Relaxed structures from a DFT study of Co on Hf's site in free-standing monolayer 1T-HfS2

They can include metastable forms and reference structures, such as a clean host or a free molecule. Learned potentials proposed many of the starting structures, and made any amorphous part.

A slab (CoHf35S72, charge -1), relaxed in HSE06:
108
Lattice="21.8967 0 0 -10.9484 18.9631 0 0 0 19" pbc="T T F"
S 7.292 4.21 8.041
S 10.948 4.208 8.041
S 14.605 4.21 8.041
S 9.119 7.377 8.041
S 12.779 7.377 8.041
S 10.949 10.542 8.04
S 1.673 0.966 8.135
S 5.442 1.035 8.057
S 9.115 1.038 8.062
S 12.781 1.038 8.062
S 16.455 1.035 8.057
S 20.223 0.966 8.135
S 0 4.213 8.075
S 3.617 4.195 8.058
S 18.28 4.195 8.058
S -1.81 7.37 8.09
S 1.81 7.37 8.09
S 5.456 7.374 8.062
S 16.44 7.375 8.063
S -3.64 10.541 8.087
S 0 10.535 8.098
S 3.64 10.54 8.086
S 7.29 10.55 8.061
S 14.607 10.551 8.062
S -5.471 13.709 8.089
S -1.825 13.696 8.098
S 1.824 13.696 8.097
S 5.472 13.71 8.088
S 9.123 13.733 8.057
S 12.773 13.734 8.057
S -3.66 16.847 8.089
S 0 16.846 8.086
S 3.66 16.846 8.088
S -7.3 16.857 8.073
S 7.3 16.857 8.074
S 10.948 17.032 8.135
Co -0.001 0 9.501
Hf 3.545 0 9.501
Hf 7.261 0 9.5
Hf 10.948 0 9.5
Hf 14.636 0 9.499
Hf 18.351 0.001 9.501
Hf -1.772 3.068 9.502
Hf 1.772 3.07 9.501
Hf 5.442 3.142 9.461
Hf 16.454 3.143 9.461
Hf 9.113 3.154 9.472
Hf 12.783 3.154 9.473
Hf -3.63 6.288 9.5
Hf 0 6.284 9.543
Hf 3.63 6.288 9.5
Hf 7.288 6.315 9.472
Hf 10.949 6.321 9.466
Hf 14.608 6.316 9.473
Hf -5.474 9.481 9.5
Hf -1.825 9.47 9.528
Hf 1.825 9.469 9.528
Hf 5.474 9.482 9.499
Hf 9.123 9.493 9.471
Hf 12.774 9.494 9.472
Hf -3.66 12.648 9.528
Hf 0 12.642 9.534
Hf 3.66 12.647 9.527
Hf -7.318 12.675 9.5
Hf 7.319 12.675 9.498
Hf 10.948 12.678 9.459
Hf -5.506 15.821 9.539
Hf -1.835 15.809 9.528
Hf 1.835 15.809 9.527
Hf 5.505 15.821 9.539
Hf -9.177 15.893 9.5
Hf 9.174 15.895 9.503
S 0.001 1.933 10.868
S 3.649 2.106 10.928
S 7.289 2.116 10.911
S 10.948 2.118 10.914
S 14.608 2.116 10.911
S 18.248 2.106 10.928
S -1.825 5.231 10.944
S 1.826 5.231 10.944
S 5.477 5.254 10.911
S 9.124 5.268 10.902
S 12.773 5.268 10.902
S 16.42 5.254 10.912
S -3.658 8.413 10.938
S 3.659 8.413 10.937
S 7.308 8.423 10.913
S 10.948 8.428 10.901
S 14.589 8.423 10.913
S -5.492 11.589 10.938
S 5.492 11.589 10.936
S 9.137 11.593 10.91
S 12.759 11.593 10.91
S 10.949 14.749 10.927
S -7.33 14.768 10.943
S 7.33 14.767 10.943
S -5.506 17.928 10.943
S -1.834 17.925 10.938
S 1.834 17.925 10.937
S 5.505 17.928 10.943
S -9.276 17.998 10.866
S 9.274 17.997 10.868
S 0 8.421 10.96
S -1.83 11.586 10.959
S 1.831 11.586 10.958
S -3.656 14.753 10.959
S 0 14.755 10.958
S 3.656 14.753 10.959

A slab (CoHf35S72, charge -1, net moment 2 μB), relaxed in HSE06:
108
Lattice="21.8967 0 0 -10.9484 18.9631 0 0 0 19" pbc="T T F"
S 20.038 1.074 7.904
S 12.757 1.046 8.044
S 16.377 1.059 7.971
S 0.04 4.215 8.012
S 10.928 4.216 8.046
S 14.569 4.231 8.008
S 18.22 4.251 7.972
S 12.761 7.392 8.046
S 16.421 7.392 8.044
S 7.318 16.821 8.011
S 5.423 1.01 8.138
S 9.106 1.042 8.078
S 3.636 4.181 8.074
S 7.281 4.203 8.07
S -1.816 7.38 8.051
S 1.826 7.369 8.066
S 5.461 7.37 8.067
S 9.111 7.382 8.057
S -3.644 10.547 8.081
S 0.004 10.536 8.078
S 3.648 10.536 8.072
S 7.296 10.549 8.067
S 10.95 10.556 8.069
S 14.599 10.556 8.078
S -5.468 13.715 8.122
S -1.825 13.696 8.101
S 1.826 13.691 8.077
S 5.48 13.697 8.065
S 9.146 13.724 8.073
S 12.785 13.762 8.137
S -3.663 16.841 8.122
S -0.008 16.846 8.08
S 3.648 16.846 8.05
S 1.745 0.938 8.188
S -7.298 16.856 8.189
S 11.009 16.984 8.188
Hf 18.31 0.041 9.319
Hf 20.069 3.084 9.32
Hf 16.424 3.16 9.402
Co -0.003 0.002 9.494
Hf 7.276 0 9.53
Hf 10.949 0 9.499
Hf 14.621 0.001 9.468
Hf 1.772 3.07 9.5
Hf 5.444 3.135 9.507
Hf 9.11 3.158 9.494
Hf 12.77 3.158 9.458
Hf -3.637 6.3 9.468
Hf -0.006 6.282 9.492
Hf 3.629 6.285 9.499
Hf 7.284 6.315 9.489
Hf 10.942 6.325 9.477
Hf 14.598 6.325 9.458
Hf -5.474 9.481 9.499
Hf -1.821 9.469 9.504
Hf 1.828 9.466 9.507
Hf 5.474 9.481 9.499
Hf 9.121 9.497 9.489
Hf 12.769 9.495 9.494
Hf -3.65 12.638 9.54
Hf 0.007 12.638 9.52
Hf 3.665 12.647 9.507
Hf -7.31 12.662 9.53
Hf 7.32 12.677 9.498
Hf 10.955 12.681 9.506
Hf -1.821 15.804 9.54
Hf 1.838 15.806 9.503
Hf 5.504 15.828 9.49
Hf 9.175 15.894 9.499
Hf -5.476 15.804 9.596
Hf -9.12 15.878 9.68
Hf -7.363 18.921 9.68
S -0.06 1.979 10.812
S 18.247 2.106 10.81
S 9.203 18.026 10.811
S 7.301 2.117 10.947
S 10.956 2.117 10.917
S 14.612 2.122 10.876
S -1.836 5.202 10.861
S 1.803 5.24 10.925
S 16.417 5.248 10.877
S 5.469 5.266 10.932
S 9.122 5.272 10.92
S 12.774 5.267 10.897
S -3.65 8.407 10.92
S 0 8.407 10.928
S 3.652 8.415 10.93
S 7.3 8.427 10.925
S 10.944 8.427 10.92
S 14.593 8.416 10.917
S 1.838 11.581 10.94
S 5.487 11.593 10.93
S 9.122 11.594 10.932
S 12.765 11.582 10.947
S 3.668 14.76 10.928
S 7.312 14.782 10.924
S 1.842 17.921 10.919
S 5.525 17.952 10.86
S 3.631 2.142 10.987
S -5.472 11.571 10.954
S -1.812 11.571 10.952
S -7.271 14.712 11.027
S -3.619 14.732 10.991
S 0.021 14.747 10.952
S 10.909 14.748 10.986
S -5.428 17.904 11.027
S -1.808 17.917 10.954
S -9.088 17.889 11.096

A slab (CoHf35S72, charge -1, net moment 4 μB), relaxed in HSE06:
108
Lattice="21.8967 0 0 -10.9484 18.9631 0 0 0 19" pbc="T T F"
S 5.473 1.053 8.041
S 7.3 4.215 8.046
S 9.123 7.375 8.049
S 10.948 10.534 8.045
S 12.773 13.697 8.041
S -7.294 16.853 8.036
S 1.777 1.04 8.064
S 9.124 1.045 8.061
S 12.781 1.044 8.068
S 16.45 1.039 8.085
S 20.136 1.017 8.129
S -0.012 4.215 8.083
S 3.635 4.216 8.058
S 10.953 4.21 8.052
S 14.607 4.208 8.06
S 18.273 4.197 8.085
S -1.816 7.372 8.087
S 1.814 7.375 8.083
S 5.466 7.378 8.064
S 12.779 7.373 8.052
S 16.434 7.372 8.068
S -3.643 10.536 8.079
S -0.001 10.536 8.09
S 3.642 10.539 8.081
S 7.292 10.541 8.063
S 14.605 10.539 8.061
S -5.47 13.699 8.07
S -1.823 13.695 8.084
S 1.824 13.696 8.09
S 5.468 13.704 8.083
S 9.115 13.708 8.058
S 0.002 16.849 8.079
S 3.655 16.85 8.087
S -3.651 16.851 8.07
S 7.291 16.866 8.083
S 10.936 16.904 8.064
Hf 3.574 0.013 9.447
Hf 12.725 15.861 9.448
Co -0.002 0.002 9.498
Hf 7.27 0 9.493
Hf 10.948 0 9.501
Hf 14.626 0 9.506
Hf 1.789 3.097 9.498
Hf 16.45 3.145 9.491
Hf 5.453 3.152 9.467
Hf 9.118 3.155 9.479
Hf 12.783 3.155 9.488
Hf -3.636 6.296 9.507
Hf 0.004 6.298 9.533
Hf 3.636 6.298 9.5
Hf 7.292 6.318 9.48
Hf 10.95 6.32 9.479
Hf 14.607 6.316 9.488
Hf -5.474 9.481 9.501
Hf -1.826 9.473 9.522
Hf 1.826 9.474 9.522
Hf 5.474 9.481 9.501
Hf 9.123 9.489 9.48
Hf 12.775 9.49 9.479
Hf -3.659 12.647 9.513
Hf -0.001 12.643 9.523
Hf 3.656 12.645 9.522
Hf -7.313 12.667 9.493
Hf 7.312 12.665 9.5
Hf 10.945 12.665 9.466
Hf -5.501 15.818 9.509
Hf -1.834 15.808 9.513
Hf 1.831 15.808 9.522
Hf 5.496 15.811 9.533
Hf 9.161 15.866 9.498
Hf -1.776 3.102 9.552
Hf 7.373 18.95 9.553
S 0.014 2.06 10.935
S 3.656 2.098 10.916
S 7.292 2.113 10.913
S 10.946 2.114 10.922
S 14.6 2.112 10.93
S 1.834 5.254 10.94
S 5.48 5.258 10.918
S 9.124 5.267 10.912
S 12.772 5.268 10.917
S 16.419 5.263 10.93
S -3.657 8.423 10.94
S 3.657 8.421 10.938
S 7.307 8.424 10.921
S 10.949 8.428 10.912
S 14.591 8.426 10.922
S -5.487 11.591 10.932
S -1.831 11.59 10.95
S 5.484 11.585 10.937
S 9.134 11.588 10.917
S 12.764 11.591 10.913
S 7.315 14.748 10.94
S 10.959 14.748 10.916
S -7.326 14.766 10.915
S -3.66 14.755 10.94
S -0.005 14.754 10.95
S -9.189 17.947 10.872
S -5.502 17.924 10.914
S -1.833 17.919 10.932
S 1.825 17.918 10.94
S 9.171 17.921 10.935
S 18.243 2.11 10.964
S -1.825 5.266 10.958
S 0 8.428 10.955
S 1.826 11.588 10.953
S 3.649 14.749 10.955
S 5.476 17.911 10.958

A slab (CoHf35S72, charge -2, net moment 3 μB), relaxed in r2SCAN+rVV10:
108
Lattice="21.7999 0 0 -10.8999 18.8793 0 0 0 19" pbc="T T F"
S 7.266 4.195 8.039
S 10.9 4.191 8.039
S 14.534 4.195 8.039
S 9.08 7.344 8.039
S 12.72 7.344 8.039
S 10.9 10.489 8.038
S 1.807 1.043 8.061
S 5.448 1.038 8.056
S 9.083 1.038 8.058
S 12.717 1.038 8.058
S 16.352 1.038 8.057
S 19.993 1.043 8.062
S 0 4.203 8.064
S 3.623 4.199 8.056
S 18.177 4.199 8.057
S -1.805 7.345 8.08
S 1.805 7.346 8.08
S 5.44 7.347 8.058
S 16.36 7.347 8.058
S -3.624 10.494 8.078
S 0 10.491 8.09
S 3.624 10.494 8.078
S 7.257 10.494 8.058
S 14.543 10.494 8.058
S -5.441 13.643 8.079
S -1.815 13.634 8.09
S 1.815 13.634 8.09
S 5.441 13.644 8.079
S 9.075 13.642 8.055
S 12.726 13.642 8.055
S -7.26 16.778 8.064
S -3.636 16.77 8.079
S 0 16.771 8.078
S 3.636 16.77 8.08
S 7.26 16.778 8.064
S 10.9 16.793 8.06
Co 0 0 9.502
Hf 3.519 0 9.5
Hf 7.225 0 9.5
Hf 10.9 0 9.5
Hf 14.576 0 9.501
Hf 18.281 0.001 9.502
Hf -1.76 3.048 9.502
Hf 1.759 3.047 9.501
Hf 5.416 3.127 9.461
Hf 9.072 3.138 9.474
Hf 12.727 3.138 9.475
Hf 16.383 3.128 9.463
Hf -3.612 6.257 9.501
Hf 0 6.254 9.539
Hf 3.612 6.256 9.5
Hf 7.254 6.288 9.475
Hf 10.9 6.293 9.469
Hf 14.546 6.289 9.475
Hf -5.45 9.44 9.5
Hf -1.819 9.426 9.525
Hf 1.819 9.426 9.526
Hf 5.45 9.44 9.5
Hf 9.082 9.453 9.474
Hf 12.719 9.454 9.474
Hf -7.287 12.623 9.5
Hf -3.646 12.591 9.525
Hf 0 12.586 9.531
Hf 3.646 12.591 9.525
Hf 7.288 12.623 9.5
Hf 10.9 12.626 9.461
Hf -1.828 15.741 9.525
Hf 1.827 15.741 9.526
Hf -9.141 15.832 9.5
Hf -5.484 15.752 9.538
Hf 5.483 15.752 9.539
Hf 9.14 15.833 9.5
S 0 2.087 10.942
S 3.64 2.101 10.937
S 7.264 2.109 10.92
S 10.9 2.109 10.922
S 14.536 2.11 10.921
S 18.16 2.102 10.938
S -1.825 5.238 10.945
S 1.826 5.238 10.945
S 5.459 5.236 10.92
S 9.085 5.245 10.909
S 12.715 5.246 10.91
S 16.341 5.236 10.921
S -3.643 8.385 10.942
S 3.643 8.385 10.942
S 7.276 8.386 10.922
S 10.9 8.389 10.909
S 14.524 8.386 10.922
S -5.46 11.532 10.942
S 5.46 11.532 10.942
S 9.095 11.534 10.92
S 12.705 11.534 10.92
S -7.277 14.68 10.944
S 7.278 14.68 10.944
S 10.9 14.676 10.936
S -9.093 17.836 10.94
S -5.451 17.842 10.944
S -1.817 17.842 10.942
S 1.817 17.842 10.942
S 5.451 17.841 10.945
S 9.093 17.835 10.941
S 0 8.39 10.962
S -1.82 11.536 10.961
S 1.82 11.536 10.961
S -3.634 14.684 10.961
S 0 14.688 10.961
S 3.634 14.684 10.961

A slab (CoHf35S72, charge -2, net moment 1 μB), relaxed in r2SCAN+rVV10:
108
Lattice="21.7999 0 0 -10.8999 18.8793 0 0 0 19" pbc="T T F"
S 19.936 1.074 7.896
S 12.704 1.039 8.044
S 16.321 1.044 7.99
S 0.028 4.191 8.014
S 10.882 4.196 8.039
S 14.511 4.208 8.007
S 18.152 4.224 7.987
S 9.071 7.35 8.048
S 12.707 7.358 8.04
S 16.352 7.358 8.044
S 7.287 16.758 8.023
S 1.733 0.937 8.142
S 5.407 1.01 8.111
S 9.068 1.035 8.072
S 3.614 4.166 8.064
S 7.25 4.185 8.056
S -1.804 7.345 8.056
S 1.812 7.336 8.068
S 5.434 7.339 8.063
S -3.626 10.5 8.08
S 0.004 10.489 8.083
S 3.629 10.491 8.074
S 7.261 10.505 8.065
S 10.9 10.51 8.06
S 14.537 10.509 8.073
S -1.817 13.635 8.101
S 1.819 13.632 8.084
S 5.453 13.643 8.072
S -5.443 13.655 8.115
S 9.1 13.672 8.072
S 12.727 13.694 8.116
S -3.647 16.764 8.114
S -0.005 16.769 8.081
S 3.638 16.768 8.059
S -7.267 16.78 8.156
S 10.953 16.917 8.157
Hf 18.289 0.03 9.37
Hf 20.017 3.024 9.361
Hf 16.373 3.133 9.403
Hf 7.222 -0.001 9.525
Hf 10.9 0 9.5
Hf 14.577 0.001 9.475
Co 21.795 0.003 9.499
Hf 1.734 3 9.491
Hf 5.401 3.113 9.486
Hf 9.065 3.139 9.486
Hf 12.721 3.14 9.458
Hf -0.004 6.234 9.509
Hf 3.602 6.239 9.499
Hf -3.611 6.254 9.473
Hf 7.246 6.285 9.482
Hf 10.894 6.297 9.472
Hf 14.541 6.293 9.458
Hf -5.45 9.44 9.5
Hf -1.815 9.419 9.512
Hf 1.82 9.418 9.517
Hf 5.45 9.44 9.5
Hf 9.08 9.461 9.484
Hf 12.714 9.461 9.488
Hf -7.288 12.625 9.527
Hf -3.642 12.587 9.542
Hf 0.006 12.583 9.528
Hf 3.654 12.594 9.518
Hf 7.298 12.64 9.501
Hf 10.904 12.645 9.491
Hf -1.822 15.739 9.542
Hf 1.834 15.741 9.514
Hf 5.498 15.766 9.515
Hf 9.164 15.88 9.51
Hf -5.474 15.747 9.597
Hf -9.118 15.854 9.64
Hf -7.391 18.85 9.631
S -0.055 1.964 10.845
S 18.167 2.099 10.844
S 7.262 2.11 10.941
S 10.905 2.11 10.919
S 14.547 2.115 10.886
S -1.828 5.186 10.884
S 1.8 5.208 10.929
S 5.446 5.236 10.929
S 9.081 5.247 10.917
S 12.717 5.244 10.899
S 16.343 5.224 10.885
S -3.637 8.37 10.927
S -0.001 8.369 10.941
S 3.638 8.374 10.936
S 7.271 8.388 10.926
S 10.896 8.39 10.918
S 14.526 8.379 10.92
S 5.466 11.54 10.938
S 9.088 11.543 10.933
S 12.704 11.534 10.944
S 3.65 14.694 10.944
S 7.286 14.713 10.937
S 1.832 17.844 10.928
S 5.492 17.87 10.889
S 9.165 17.942 10.86
S 3.613 2.121 10.978
S -5.452 11.521 10.956
S -1.808 11.521 10.96
S 1.828 11.53 10.952
S -7.252 14.655 11.013
S -3.611 14.671 10.992
S 0.017 14.683 10.961
S 10.872 14.688 10.987
S -5.42 17.835 11.01
S -1.804 17.841 10.956
S -9.036 17.805 11.104

A slab (CoHf35S72, charge -2, net moment 3 μB), relaxed in HSE06:
108
Lattice="21.8967 0 0 -10.9484 18.9631 0 0 0 19" pbc="T T F"
S 7.299 4.215 8.041
S 10.947 4.21 8.039
S 14.597 4.215 8.037
S 9.12 7.377 8.041
S 12.776 7.377 8.039
S 10.948 10.535 8.042
S 5.477 1.043 8.06
S 9.124 1.042 8.061
S 12.771 1.042 8.058
S 16.42 1.042 8.055
S 1.834 1.059 8.058
S 20.064 1.058 8.055
S 0.001 4.226 8.065
S 3.642 4.222 8.06
S 18.256 4.222 8.055
S -1.813 7.381 8.083
S 1.814 7.381 8.086
S 5.465 7.382 8.063
S 16.432 7.382 8.059
S -3.639 10.542 8.085
S 0 10.538 8.099
S 3.639 10.541 8.086
S 7.288 10.539 8.063
S 14.608 10.54 8.061
S -5.463 13.703 8.086
S -1.822 13.694 8.1
S 1.822 13.693 8.099
S 5.463 13.702 8.085
S 9.113 13.697 8.06
S 12.784 13.698 8.06
S -3.65 16.843 8.086
S 0 16.844 8.084
S 3.65 16.842 8.083
S 7.289 16.85 8.064
S 10.949 16.846 8.057
S -7.289 16.851 8.068
Co 0 0 9.496
Hf 3.538 0 9.501
Hf 7.258 0 9.502
Hf 10.948 0 9.5
Hf 14.639 0 9.497
Hf 18.358 0 9.496
Hf -1.769 3.064 9.497
Hf 1.769 3.064 9.499
Hf 5.441 3.142 9.463
Hf 16.455 3.142 9.456
Hf 9.113 3.153 9.472
Hf 12.783 3.152 9.469
Hf -3.629 6.286 9.497
Hf 0 6.283 9.539
Hf 3.629 6.286 9.502
Hf 7.286 6.316 9.474
Hf 10.948 6.321 9.465
Hf 14.61 6.316 9.47
Hf -5.474 9.482 9.5
Hf -1.827 9.468 9.529
Hf 1.826 9.468 9.531
Hf 5.474 9.481 9.503
Hf 9.122 9.495 9.474
Hf 12.775 9.495 9.472
Hf -3.662 12.647 9.531
Hf 0 12.642 9.537
Hf 3.662 12.647 9.531
Hf -7.319 12.678 9.502
Hf 7.32 12.677 9.502
Hf 10.948 12.68 9.463
Hf -5.507 15.821 9.541
Hf -1.835 15.811 9.53
Hf 1.835 15.811 9.529
Hf 5.506 15.821 9.538
Hf -9.18 15.899 9.5
Hf 9.178 15.9 9.499
S -0.001 2.118 10.94
S 3.659 2.113 10.934
S 7.298 2.12 10.917
S 10.949 2.119 10.916
S 14.599 2.12 10.912
S 18.237 2.113 10.929
S -1.836 5.264 10.939
S 1.835 5.264 10.942
S 5.485 5.26 10.918
S 9.127 5.269 10.904
S 12.771 5.269 10.901
S 16.412 5.26 10.913
S -3.66 8.422 10.939
S 3.66 8.423 10.942
S 7.31 8.422 10.919
S 10.949 8.425 10.904
S 14.588 8.421 10.916
S -5.484 11.581 10.941
S 5.484 11.582 10.942
S 9.135 11.583 10.918
S 12.762 11.583 10.917
S -7.307 14.741 10.942
S 7.307 14.742 10.941
S 10.948 14.739 10.934
S -9.116 17.905 10.942
S -5.472 17.921 10.943
S -1.823 17.922 10.941
S 1.824 17.922 10.939
S 5.471 17.921 10.938
S 9.114 17.905 10.939
S 0 8.428 10.961
S -1.828 11.586 10.963
S 1.828 11.587 10.963
S -3.649 14.749 10.962
S 3.65 14.75 10.961
S 0 14.754 10.962

A slab (CoHf35S72, charge +2, net moment 1 μB), relaxed in HSE06:
108
Lattice="21.8967 0 0 -10.9484 18.9631 0 0 0 19" pbc="T T F"
S 19.877 1.089 7.654
S 18.127 4.302 7.846
S 16.299 1.062 7.932
S 0.168 4.241 8.006
S -1.827 7.411 8.03
S 7.329 16.713 8.003
S 12.717 1.055 8.121
S 14.535 4.23 8.064
S 1.89 7.394 8.107
S 16.392 7.396 8.085
S 3.673 10.531 8.136
S -3.671 10.562 8.127
S 0 10.554 8.103
S 1.811 13.693 8.118
S 5.481 13.651 8.114
S 3.617 16.834 8.069
S 9.068 1.061 8.223
S 3.768 4.235 8.162
S 10.911 4.216 8.188
S 5.521 7.377 8.182
S 9.12 7.367 8.219
S 12.742 7.382 8.167
S 7.318 10.512 8.176
S 10.947 10.535 8.22
S 14.573 10.55 8.183
S 9.152 13.637 8.176
S -5.511 13.735 8.221
S -1.854 13.716 8.161
S -3.71 16.873 8.243
S -0.042 16.862 8.155
S 7.286 4.201 8.261
S 12.766 13.748 8.3
S 5.344 1.018 8.379
S 10.99 16.858 8.366
S -7.373 16.952 8.406
S 1.354 1.046 8.669
Hf 19.97 3.12 8.977
Hf 18.279 0.03 9.132
Hf 16.401 3.148 9.39
Hf -0.038 6.345 9.432
Hf -3.644 6.315 9.464
Hf 14.607 6.315 9.538
Hf -1.831 9.494 9.52
Hf 1.809 9.503 9.533
Hf 1.814 15.801 9.548
Hf 5.462 15.813 9.485
Hf 3.664 18.946 9.492
Hf 12.774 3.149 9.561
Hf 2.007 3.416 9.571
Hf 10.964 6.317 9.638
Hf 3.708 6.437 9.601
Hf 5.489 9.518 9.607
Hf 12.778 9.467 9.632
Hf 16.423 9.472 9.562
Hf -3.654 12.636 9.602
Hf 7.286 12.63 9.59
Hf -0.009 12.651 9.56
Hf 3.638 12.652 9.551
Hf 9.077 15.729 9.589
Hf -1.833 15.802 9.621
Hf 0.005 18.955 9.598
Hf 9.145 3.162 9.668
Hf 7.324 6.327 9.682
Hf 9.134 9.474 9.653
Hf 10.951 12.618 9.688
Hf 14.593 12.62 9.655
Hf -5.477 15.778 9.698
Hf -3.647 18.961 9.675
Hf 5.533 3.158 9.754
Hf -9.102 15.764 9.884
Co 11.004 18.418 9.952
Hf -7.281 18.906 10.002
S 0.14 1.719 10.289
S 18.383 2.097 10.65
S -1.818 5.096 10.72
S 5.569 17.966 10.812
S 14.675 2.104 10.914
S 16.47 5.207 10.888
S -3.627 8.375 10.94
S -0.014 8.397 10.932
S 9.039 17.933 10.852
S 10.991 2.097 11.046
S 12.818 5.247 11.012
S 1.787 5.34 11.007
S 14.629 8.39 11.012
S 3.629 8.466 11.031
S -5.451 11.548 11.038
S -1.816 11.564 10.994
S 1.818 11.589 10.985
S 5.454 11.607 11.026
S 0.014 14.744 11.01
S 3.661 14.769 10.961
S 7.237 14.756 11.005
S 1.859 17.912 10.977
S 7.328 2.103 11.14
S 3.593 2.227 11.145
S 5.458 5.323 11.094
S 9.147 5.27 11.097
S 10.962 8.416 11.077
S 7.287 8.451 11.077
S 9.087 11.584 11.075
S 12.782 11.554 11.094
S -3.632 14.729 11.074
S 10.853 14.708 11.138
S -1.811 17.903 11.066
S -7.243 14.674 11.177
S -5.425 17.879 11.231
S -9.097 17.802 11.346

A slab (CoHf35S72, charge +1, net moment 2 μB), relaxed in HSE06:
108
Lattice="21.8967 0 0 -10.9484 18.9631 0 0 0 19" pbc="T T F"
S 1.891 1.091 7.916
S 5.588 1.103 7.99
S 3.75 4.287 7.989
S 18.099 4.278 8.039
S 12.755 13.537 8.037
S 9.146 1.053 8.133
S -0.022 4.147 8.117
S 7.396 4.27 8.073
S 1.814 7.367 8.136
S 5.485 7.394 8.132
S -7.366 16.871 8.115
S -3.661 16.851 8.136
S 20.125 1.024 8.174
S 12.775 1.06 8.167
S 16.428 1.05 8.192
S 10.987 4.236 8.16
S 14.592 4.228 8.195
S -1.848 7.362 8.173
S 9.162 7.397 8.159
S 12.789 7.384 8.211
S 16.409 7.376 8.204
S -3.667 10.525 8.19
S -0.009 10.531 8.166
S 3.638 10.538 8.161
S 7.306 10.534 8.165
S 10.958 10.523 8.193
S 14.593 10.523 8.203
S -5.496 13.682 8.172
S -1.833 13.69 8.166
S 1.814 13.69 8.177
S 5.46 13.707 8.172
S 9.124 13.704 8.191
S -0.004 16.845 8.162
S 3.652 16.838 8.172
S 7.301 16.858 8.185
S 10.95 16.919 8.173
Hf 3.719 0.143 9.276
Hf 1.985 3.148 9.274
Hf 19.832 3.237 9.275
Hf 12.72 15.558 9.273
Co 10.924 18.949 9.262
Hf 5.565 3.213 9.445
Hf 7.332 0.001 9.559
Hf 16.336 3.12 9.634
Hf 9.152 3.166 9.56
Hf 12.753 3.152 9.611
Hf 0.01 6.282 9.565
Hf 3.667 6.348 9.558
Hf 7.318 6.343 9.559
Hf 10.957 6.326 9.627
Hf -3.674 6.373 9.645
Hf -1.81 9.481 9.592
Hf 1.821 9.472 9.585
Hf 5.476 9.503 9.578
Hf 9.107 9.469 9.609
Hf 16.417 9.479 9.633
Hf -7.266 12.595 9.644
Hf 0.001 12.643 9.614
Hf 3.645 12.642 9.611
Hf 10.87 12.589 9.631
Hf -3.643 12.656 9.591
Hf 7.288 12.675 9.578
Hf -5.503 15.831 9.564
Hf -1.835 15.804 9.586
Hf 1.822 15.798 9.611
Hf 5.481 15.807 9.632
Hf 3.671 18.936 9.58
Hf 0.019 18.954 9.579
Hf 14.586 6.317 9.663
Hf 12.763 9.474 9.662
Hf 9.129 15.884 9.66
Hf 7.37 18.927 9.661
S 3.74 2.159 10.815
S -1.821 5.138 10.929
S 1.844 5.141 10.899
S -7.41 14.817 10.928
S -5.574 17.989 10.899
S 0.53 1.471 10.99
S 7.295 2.129 10.952
S 10.938 2.101 11.025
S 18.323 2.176 10.962
S 5.492 5.253 10.952
S 9.114 5.262 11.013
S 0.002 8.376 11.01
S 3.647 8.404 11.009
S 7.289 8.423 11.024
S -1.837 11.582 11.032
S 1.815 11.567 11.033
S 5.47 11.58 11.026
S 3.638 14.742 11.045
S 7.295 14.733 11.047
S -3.694 14.776 11.01
S -0.024 14.751 11.033
S 11.047 14.781 10.96
S -1.847 17.919 11.01
S 1.815 17.91 11.027
S 5.458 17.914 11.049
S -9.41 18.686 10.995
S 14.586 2.086 11.058
S 12.763 5.255 11.068
S 16.432 5.254 11.054
S -3.637 8.425 11.066
S 10.932 8.426 11.067
S 14.604 8.432 11.084
S -5.471 11.602 11.065
S 9.1 11.59 11.056
S 12.766 11.605 11.053
S 9.089 17.89 11.055
